Relaxed structures from a DFT study of these cases:
- the N-N pair (interstitial N) in Cu (Fm-3m); 108-site supercell
- interstitial N in Cu (Fm-3m); 108-site supercell

They can include metastable forms, forms that only their symmetry keeps from distorting, and reference structures, such as a clean host or a free molecule. Many lattices were held, and may come from another functional. Learned potentials proposed many of the starting structures, and made any amorphous part.

A supercell with interstitial N and interstitial N (108 Cu and 2 N atoms), relaxed in r2SCAN:
110
Lattice="0 0 10.7158 10.7158 0 0 0 10.7158 0" pbc="T T T"
Cu 6.967 3.572 0.014
Cu 0.02 1.655 1.806
Cu 3.598 1.746 1.797
Cu 7.095 1.743 1.82
Cu 1.963 3.572 1.772
Cu 5.315 3.572 1.816
Cu 3.598 5.398 1.797
Cu 7.095 5.401 1.82
Cu 0.02 5.489 1.806
Cu 1.812 7.175 1.79
Cu 5.35 7.168 1.794
Cu 8.913 7.18 1.802
Cu 0.008 8.93 1.794
Cu 3.58 8.93 1.791
Cu 7.127 8.93 1.799
Cu 1.812 10.684 1.79
Cu 5.35 10.692 1.794
Cu 8.913 10.679 1.802
N 0.077 3.572 1.863
Cu 8.808 3.572 1.908
Cu 8.895 1.743 3.621
Cu 1.816 1.757 3.602
Cu 5.346 1.762 3.596
Cu 3.596 3.572 3.606
Cu 7.094 3.572 3.622
Cu 1.816 5.387 3.602
Cu 5.346 5.382 3.596
Cu 8.895 5.401 3.621
Cu 0.004 7.175 3.598
Cu 3.577 7.162 3.583
Cu 7.127 7.167 3.589
Cu 1.799 8.93 3.585
Cu 5.349 8.93 3.586
Cu 8.916 8.93 3.589
Cu 0.004 10.684 3.598
Cu 3.577 10.698 3.583
Cu 7.127 10.692 3.589
Cu 10.702 3.572 3.749
Cu 0.011 1.746 5.384
Cu 3.58 1.771 5.366
Cu 7.119 1.762 5.369
Cu 1.82 3.572 5.382
Cu 5.345 3.572 5.371
Cu 8.9 3.572 5.401
Cu 0.011 5.398 5.384
Cu 3.58 5.373 5.366
Cu 7.119 5.382 5.369
Cu 1.797 7.162 5.363
Cu 5.35 7.16 5.366
Cu 8.922 7.168 5.366
Cu 0.005 8.93 5.366
Cu 3.577 8.93 5.363
Cu 7.13 8.93 5.367
Cu 1.797 10.698 5.363
Cu 5.35 10.7 5.366
Cu 8.922 10.692 5.366
Cu 8.919 1.746 7.117
Cu 1.81 1.762 7.132
Cu 5.35 1.771 7.136
Cu 0.03 3.572 7.101
Cu 3.585 3.572 7.131
Cu 7.11 3.572 7.12
Cu 1.81 5.382 7.132
Cu 5.35 5.373 7.136
Cu 8.919 5.398 7.117
Cu 0.008 7.168 7.136
Cu 3.58 7.16 7.136
Cu 7.132 7.162 7.139
Cu 1.8 8.93 7.135
Cu 5.353 8.93 7.139
Cu 8.925 8.93 7.136
Cu 0.008 10.692 7.136
Cu 3.58 10.7 7.136
Cu 7.132 10.698 7.139
Cu 8.944 3.572 8.753
Cu 0.034 1.743 8.881
Cu 3.583 1.762 8.905
Cu 7.113 1.757 8.899
Cu 1.836 3.572 8.88
Cu 5.334 3.572 8.895
Cu 0.034 5.401 8.881
Cu 3.583 5.382 8.905
Cu 7.113 5.387 8.899
Cu 1.803 7.167 8.913
Cu 5.353 7.162 8.918
Cu 8.926 7.175 8.904
Cu 0.013 8.93 8.913
Cu 3.581 8.93 8.916
Cu 7.13 8.93 8.916
Cu 1.803 10.692 8.913
Cu 5.353 10.698 8.918
Cu 8.926 10.684 8.904
Cu 0.122 3.572 10.594
N 8.852 3.572 10.638
Cu 1.835 1.743 10.681
Cu 5.331 1.746 10.705
Cu 8.909 1.655 10.695
Cu 3.615 3.572 10.686
Cu 1.835 5.401 10.681
Cu 5.331 5.398 10.705
Cu 8.909 5.489 10.695
Cu 0.016 7.18 10.699
Cu 3.58 7.168 10.708
Cu 7.118 7.175 10.712
Cu 1.803 8.93 10.702
Cu 5.35 8.93 10.711
Cu 8.922 8.93 10.707
Cu 0.016 10.679 10.699
Cu 3.58 10.692 10.708
Cu 7.118 10.684 10.712

A supercell with interstitial N and interstitial N (108 Cu and 2 N atoms), relaxed in r2SCAN:
110
Lattice="0 0 10.7158 10.7158 0 0 0 10.7158 0" pbc="T T T"
Cu 1.852 0 1.786
Cu 5.358 0 1.786
Cu 8.864 0 1.786
Cu 0 1.598 1.786
Cu 3.612 1.77 1.786
Cu 7.104 1.77 1.786
N 0 3.502 1.786
Cu 1.924 3.552 1.786
Cu 5.358 3.564 1.786
Cu 8.792 3.552 1.786
Cu 0 5.358 1.786
Cu 3.619 5.358 1.786
Cu 7.097 5.358 1.786
N 0 7.213 1.786
Cu 1.924 7.164 1.786
Cu 5.358 7.152 1.786
Cu 8.792 7.164 1.786
Cu 3.612 8.946 1.786
Cu 7.104 8.946 1.786
Cu 0 9.118 1.786
Cu 0 0 3.638
Cu 3.595 0 3.59
Cu 7.121 0 3.59
Cu 1.825 1.761 3.611
Cu 5.358 1.775 3.592
Cu 8.891 1.761 3.611
Cu 3.604 3.563 3.598
Cu 7.112 3.563 3.598
Cu 1.838 5.358 3.624
Cu 5.358 5.358 3.596
Cu 8.878 5.358 3.624
Cu 3.604 7.153 3.598
Cu 7.112 7.153 3.598
Cu 5.358 8.941 3.592
Cu 1.825 8.955 3.611
Cu 8.891 8.955 3.611
Cu 0 3.552 3.71
Cu 0 7.164 3.71
Cu 1.804 0 5.381
Cu 5.358 0 5.373
Cu 8.912 0 5.381
Cu 0 1.77 5.398
Cu 3.589 1.782 5.375
Cu 7.126 1.782 5.375
Cu 1.812 3.563 5.39
Cu 5.358 3.566 5.374
Cu 8.904 3.563 5.39
Cu 0 5.358 5.405
Cu 3.592 5.358 5.378
Cu 7.124 5.358 5.378
Cu 1.812 7.153 5.39
Cu 5.358 7.15 5.374
Cu 8.904 7.153 5.39
Cu 0 8.946 5.398
Cu 3.589 8.933 5.375
Cu 7.126 8.933 5.375
Cu 0 0 7.144
Cu 3.587 0 7.144
Cu 7.129 0 7.144
Cu 1.806 1.775 7.144
Cu 5.358 1.778 7.144
Cu 8.91 1.775 7.144
Cu 0 3.564 7.144
Cu 3.588 3.566 7.144
Cu 7.128 3.566 7.144
Cu 1.81 5.358 7.144
Cu 5.358 5.358 7.144
Cu 8.906 5.358 7.144
Cu 0 7.152 7.144
Cu 3.588 7.15 7.144
Cu 7.128 7.15 7.144
Cu 1.806 8.941 7.144
Cu 5.358 8.937 7.144
Cu 8.91 8.941 7.144
Cu 1.804 0 8.907
Cu 5.358 0 8.915
Cu 8.912 0 8.907
Cu 0 1.77 8.89
Cu 3.589 1.782 8.912
Cu 7.126 1.782 8.912
Cu 1.812 3.563 8.898
Cu 5.358 3.566 8.914
Cu 8.904 3.563 8.898
Cu 0 5.358 8.883
Cu 3.592 5.358 8.91
Cu 7.124 5.358 8.91
Cu 1.812 7.153 8.898
Cu 5.358 7.15 8.914
Cu 8.904 7.153 8.898
Cu 0 8.946 8.89
Cu 3.589 8.933 8.912
Cu 7.126 8.933 8.912
Cu 0 0 10.65
Cu 0 3.552 10.578
Cu 0 7.164 10.578
Cu 3.595 0 10.698
Cu 7.121 0 10.698
Cu 1.825 1.761 10.677
Cu 5.358 1.775 10.696
Cu 8.891 1.761 10.677
Cu 3.604 3.563 10.69
Cu 7.112 3.563 10.69
Cu 1.838 5.358 10.664
Cu 5.358 5.358 10.692
Cu 8.878 5.358 10.664
Cu 3.604 7.153 10.69
Cu 7.112 7.153 10.69
Cu 5.358 8.941 10.696
Cu 1.825 8.955 10.677
Cu 8.891 8.955 10.677

A supercell with interstitial N and interstitial N (108 Cu and 2 N atoms), relaxed in r2SCAN:
110
Lattice="0 0 10.7158 10.7158 0 0 0 10.7158 0" pbc="T T T"
Cu 10.674 1.662 1.744
Cu 1.807 10.696 1.656
Cu 3.627 1.792 1.757
Cu 7.121 1.778 1.772
N 0 3.569 1.786
Cu 1.916 3.592 1.765
Cu 5.372 3.583 1.778
Cu 8.799 3.585 1.782
Cu 3.609 5.377 1.771
Cu 7.119 5.381 1.78
Cu 10.707 5.482 1.777
Cu 1.808 7.144 1.763
Cu 5.366 7.145 1.779
Cu 8.901 7.158 1.777
Cu 3.606 8.907 1.761
Cu 7.133 8.915 1.773
Cu 10.689 8.903 1.76
Cu 5.383 10.705 1.767
Cu 8.882 10.686 1.767
N 1.786 0.003 3.572
Cu 5.381 1.794 3.586
Cu 8.875 1.78 3.601
Cu 1.828 1.91 3.614
Cu 3.62 3.602 3.591
Cu 7.119 3.583 3.591
Cu 1.812 5.385 3.598
Cu 5.369 5.373 3.584
Cu 8.896 5.381 3.597
Cu 3.601 7.13 3.581
Cu 7.136 7.143 3.579
Cu 10.693 7.144 3.594
Cu 1.795 8.805 3.581
Cu 5.383 8.907 3.578
Cu 8.893 8.911 3.587
Cu 3.702 10.703 3.576
Cu 7.13 10.705 3.58
Cu 10.586 10.696 3.593
Cu 10.695 3.592 3.702
Cu 3.61 1.804 5.396
Cu 7.131 1.791 5.381
Cu 10.687 1.792 5.413
Cu 1.805 3.602 5.406
Cu 5.368 3.583 5.374
Cu 8.899 3.58 5.391
Cu 3.595 5.366 5.381
Cu 7.135 5.364 5.375
Cu 10.701 5.377 5.395
Cu 1.795 7.13 5.387
Cu 5.367 7.142 5.371
Cu 8.913 7.144 5.375
Cu 3.601 8.906 5.387
Cu 7.136 8.917 5.378
Cu 10.69 8.907 5.392
Cu 5.38 10.707 5.384
Cu 8.897 10.708 5.389
Cu 1.79 10.703 5.488
Cu 1.8 1.794 7.166
Cu 5.368 1.787 7.154
Cu 8.907 1.781 7.156
Cu 3.588 3.583 7.154
Cu 7.134 3.58 7.152
Cu 10.707 3.583 7.158
Cu 1.798 5.373 7.155
Cu 5.365 5.365 7.151
Cu 8.91 5.37 7.152
Cu 3.585 7.142 7.153
Cu 7.137 7.144 7.151
Cu 10.709 7.145 7.152
Cu 1.792 8.907 7.168
Cu 5.367 8.922 7.153
Cu 8.913 8.923 7.153
Cu 3.598 10.707 7.166
Cu 7.135 10.708 7.153
Cu 10.697 10.705 7.169
Cu 3.595 1.791 8.917
Cu 7.134 1.785 8.92
Cu 10.702 1.778 8.907
Cu 1.805 3.583 8.905
Cu 5.366 3.58 8.92
Cu 8.904 3.58 8.908
Cu 3.589 5.364 8.921
Cu 7.135 5.365 8.921
Cu 10.71 5.381 8.905
Cu 1.793 7.143 8.922
Cu 5.365 7.144 8.923
Cu 8.916 7.146 8.921
Cu 3.592 8.917 8.922
Cu 7.136 8.923 8.922
Cu 10.703 8.915 8.919
Cu 1.794 10.705 8.916
Cu 5.367 10.708 8.921
Cu 8.914 10.705 8.92
Cu 10.712 3.585 10.585
Cu 1.815 1.78 10.661
Cu 5.37 1.781 10.692
Cu 8.891 1.768 10.677
Cu 3.605 3.58 10.685
Cu 7.122 3.58 10.69
Cu 1.811 5.381 10.682
Cu 5.366 5.37 10.696
Cu 8.901 5.382 10.687
Cu 3.589 7.144 10.699
Cu 7.135 7.146 10.702
Cu 10.707 7.158 10.687
Cu 1.801 8.911 10.679
Cu 5.367 8.923 10.699
Cu 8.907 8.922 10.693
Cu 3.603 10.708 10.683
Cu 7.134 10.705 10.7
Cu 10.697 10.686 10.668
